Crystal record: Au2Pb3 (P63/mmc)

This crystal was derived from Au2Bi3 (P63/mmc; itself a constructed crystal) by replacing Bi by Pb.

Method
Structure relaxed by PBEsol in our DFT code. Relaxed separately: the hybrid HSE06 (our DFT code), the machine-learned potential PET-OMat-S and r2SCAN (our DFT code).

Computing times, on virtual CPUs of a shared AMD EPYC server
Method | k-points | One run
PBEsol (our DFT code) | 8×8×3 | 47 s on 1 CPU
r2SCAN (our DFT code) | 8×8×3 | 42 s on 1 CPU
mBEEF (VASP) | 8×8×3 | not given
HSE06 (our DFT code) | 8×8×3 | 1.8 min on 12 CPUs
HISS (our DFT code) | 8×8×3 | 98 s on 12 CPUs
PET-OMat-S | n/a | under 1 s on 1 CPU
One run is the wall time to compute the 10-atom cell from scratch, at fixed geometry with those k-points, plus any analysis of its bands, orbitals and charges, which differs between methods.

PBEsol: This metal's shear constants change too much with the k-mesh or smearing to give. HSE06 tends to make a metal's bands too wide and its moments too large, so a GGA is often nearer to measurement. The density of states is a broadened average over interpolated bands, and can be 20% or more from the value at the Fermi level itself.

Structure
data_Au2Pb3
_symmetry_space_group_name_H-M 'P63/mmc'
_symmetry_Int_Tables_number 194
_cell_length_a 4.733
_cell_length_b 4.733
_cell_length_c 13.571
_cell_angle_alpha 90
_cell_angle_beta 90
_cell_angle_gamma 120
loop_
_atom_site_label
_atom_site_fract_x
_atom_site_fract_y
_atom_site_fract_z
Au1 0.3333 0.6667 0.1464
Pb1 0 0 0.25
Pb2 0.6667 0.3333 0.0748

Properties
Formation energy (eV/atom): PBEsol gives −0.050, HSE06 gives −0.052, PET-OMat-S gives −0.086, r2SCAN gives −0.090
Volume per atom (Å³): PBEsol gives 26.33, HSE06 gives 27.07, PET-OMat-S gives 27.94, r2SCAN gives 27.09
Bulk modulus (GPa): PBEsol gives 67, HSE06 gives 59, PET-OMat-S gives 54, r2SCAN gives 62
Density of states at E_F (states/eV per atom): PBEsol gives 0.49, HSE06 gives 0.44, r2SCAN gives 0.47
Highest phonon at Γ (cm⁻¹): PBEsol gives 112, HSE06 gives 103, PET-OMat-S gives 105, r2SCAN gives 101

It has no band gap in PBEsol. It has none in HSE06 or HISS either.

Stability
At 0 K, PBEsol finds no imaginary vibration at the zone centre.